Relaxed crystal structures

K3Pt7B2 (R-3m), relaxed in r2SCAN:
{"group": "R-3m", "cell": {"a": 5.608, "c": 22.847}, "sites": [["K", "3a", 0, 0, 0], ["K", "6c", 0, 0, 0.1423], ["Pt", "3b", 0, 0, 0.5], ["Pt", "18h", 0.1631, 0.8369, 0.3974], ["B", "6c", 0, 0, 0.331]]}

HfPt4Zn3 (Pmma), relaxed in r2SCAN:
{"group": "Pmma", "cell": {"a": 9.1, "b": 5.726, "c": 4.659}, "sites": [["Hf", "2a", 0, 0, 0], ["Pt", "4h", 0, 0.2572, 0.5], ["Pt", "4k", 0.25, 0.259, 0.094], ["Zn", "2b", 0, 0.5, 0], ["Zn", "2e", 0.25, 0, 0.5799], ["Zn", "2f", 0.25, 0.5, 0.5942]]}

HfPt4Zn3 (I4/mmm), relaxed in r2SCAN:
{"group": "I4/mmm", "cell": {"a": 5.771, "c": 7.302}, "sites": [["Hf", "2a", 0, 0, 0], ["Zn", "2b", 0, 0, 0.5], ["Zn", "4c", 0, 0.5, 0], ["Pt", "8f", 0.25, 0.25, 0.25]]}

CaNd3Pt8 (R3m), relaxed in r2SCAN:
{"group": "R3m", "cell": {"a": 5.463, "c": 26.775}, "sites": [["Ca", "3a", 0, 0, 0], ["Nd", "3a", 0, 0, 0.1237], ["Nd", "3a", 0, 0, 0.5029], ["Nd", "3a", 0, 0, 0.6291], ["Pt", "3a", 0, 0, 0.3143], ["Pt", "3a", 0, 0, 0.8139], ["Pt", "9b", 0.166, 0.834, 0.3973], ["Pt", "9b", 0.1668, 0.8332, 0.8973]]}

K3Pt6AuB2 (R-3m), relaxed in r2SCAN:
{"group": "R-3m", "cell": {"a": 5.615, "c": 23.232}, "sites": [["K", "3a", 0, 0, 0], ["K", "6c", 0, 0, 0.1411], ["Au", "3b", 0, 0, 0.5], ["Pt", "18h", 0.1652, 0.8348, 0.3962], ["B", "6c", 0, 0, 0.3316]]}
